Relaxed surfaces of ZrVN (P4/nmm)

Miller indices refer to the conventional cell with roughly a = 3.2 Å, c = 7.7 Å. A slab's termination, or an adsorbate's site, needn't be the most stable one. Unless it was free, the lattice is the bulk crystal's, which may come from another functional.

A (001) slab (2 N, 2 V and 2 Zr atoms), relaxed in RPBE:
6
Lattice="3.2561 0 0 0 3.2561 0 0 0 20.1669" pbc="T T F"
N 0.814 0.814 7.473
Zr 2.442 2.442 7.642
V 0.814 0.814 9.558
V 2.442 2.442 10.609
Zr 0.814 0.814 12.525
N 2.442 2.442 12.694

A (001) slab with O added as an adsorbate (8 N, 1 O, 8 V and 8 Zr atoms), relaxed in RPBE with the first 12 atoms held:
25
Lattice="6.5123 0 0 0 6.5123 0 0 0 20.1669" pbc="T T F"
N 0.814 0.814 6.223
N 4.07 0.814 6.223
N 0.814 4.07 6.223
N 4.07 4.07 6.223
Zr 2.442 2.442 6.392
Zr 5.698 2.442 6.392
Zr 2.442 5.698 6.392
Zr 5.698 5.698 6.392
V 0.814 0.814 8.308
V 4.07 0.814 8.308
V 0.814 4.07 8.308
V 4.07 4.07 8.308
V 2.411 5.698 9.327
V 5.73 5.698 9.327
V 2.4 2.442 9.364
V 5.74 2.442 9.364
Zr 4.07 0.82 11.226
Zr 4.07 4.065 11.226
N 2.623 5.698 11.223
N 5.517 5.698 11.223
N 2.403 2.442 11.443
N 5.737 2.442 11.443
Zr 0.814 0.724 11.583
Zr 0.814 4.16 11.583
O 0.814 5.698 12.948

A (001) slab with O added as an adsorbate (8 N, 1 O, 8 V and 8 Zr atoms), relaxed in RPBE with the first 12 atoms held:
25
Lattice="6.5123 0 0 0 6.5123 0 0 0 20.1669" pbc="T T F"
N 0.814 0.814 6.223
N 4.07 0.814 6.223
N 0.814 4.07 6.223
N 4.07 4.07 6.223
Zr 2.442 2.442 6.392
Zr 5.698 2.442 6.392
Zr 2.442 5.698 6.392
Zr 5.698 5.698 6.392
V 0.814 0.814 8.308
V 4.07 0.814 8.308
V 0.814 4.07 8.308
V 4.07 4.07 8.308
V 2.421 2.421 9.33
V 5.719 2.421 9.33
V 2.421 5.719 9.33
V 5.719 5.719 9.33
Zr 4.07 0.814 11.248
Zr 0.814 4.07 11.248
N 2.475 2.475 11.339
N 5.664 2.475 11.339
Zr 4.07 4.07 11.257
N 2.475 5.664 11.339
N 5.664 5.664 11.34
Zr 0.813 0.813 11.799
O 0.818 0.818 13.596

A (001) slab with CO added as an adsorbate (1 C, 8 N, 1 O, 8 V and 8 Zr atoms), relaxed in RPBE with the first 12 atoms held:
26
Lattice="6.5123 0 0 0 6.5123 0 0 0 20.1669" pbc="T T F"
N 0.814 0.814 6.223
N 4.07 0.814 6.223
N 0.814 4.07 6.223
N 4.07 4.07 6.223
Zr 2.442 2.442 6.392
Zr 5.698 2.442 6.392
Zr 2.442 5.698 6.392
Zr 5.698 5.698 6.392
V 0.814 0.814 8.308
V 4.07 0.814 8.308
V 0.814 4.07 8.308
V 4.07 4.07 8.308
V 2.435 2.449 9.364
V 5.705 2.449 9.364
V 2.435 5.692 9.364
V 5.705 5.692 9.364
Zr 0.814 0.814 11.283
Zr 4.07 0.814 11.281
Zr 4.07 4.07 11.283
N 2.462 2.422 11.426
N 5.678 2.422 11.426
Zr 0.814 4.07 11.354
N 2.462 5.718 11.426
N 5.678 5.718 11.427
C 0.82 4.06 13.733
O 0.824 4.053 14.889

A (001) slab with CO added as an adsorbate (1 C, 8 N, 1 O, 8 V and 8 Zr atoms), relaxed in RPBE with the first 12 atoms held:
26
Lattice="6.5123 0 0 0 6.5123 0 0 0 20.1669" pbc="T T F"
N 0.814 0.814 6.223
N 4.07 0.814 6.223
N 0.814 4.07 6.223
N 4.07 4.07 6.223
Zr 2.442 2.442 6.392
Zr 5.698 2.442 6.392
Zr 2.442 5.698 6.392
Zr 5.698 5.698 6.392
V 0.814 0.814 8.308
V 4.07 0.814 8.308
V 0.814 4.07 8.308
V 4.07 4.07 8.308
V 2.442 2.442 9.357
V 5.699 2.442 9.357
V 2.442 5.698 9.358
V 5.699 5.698 9.357
Zr 0.814 0.814 11.275
Zr 4.071 0.814 11.273
Zr 0.814 4.071 11.275
Zr 4.071 4.07 11.273
N 2.442 2.442 11.445
N 5.698 2.442 11.444
N 2.443 5.698 11.444
N 5.698 5.698 11.44
C 1.603 5.698 15.524
O 2.606 5.698 16.067
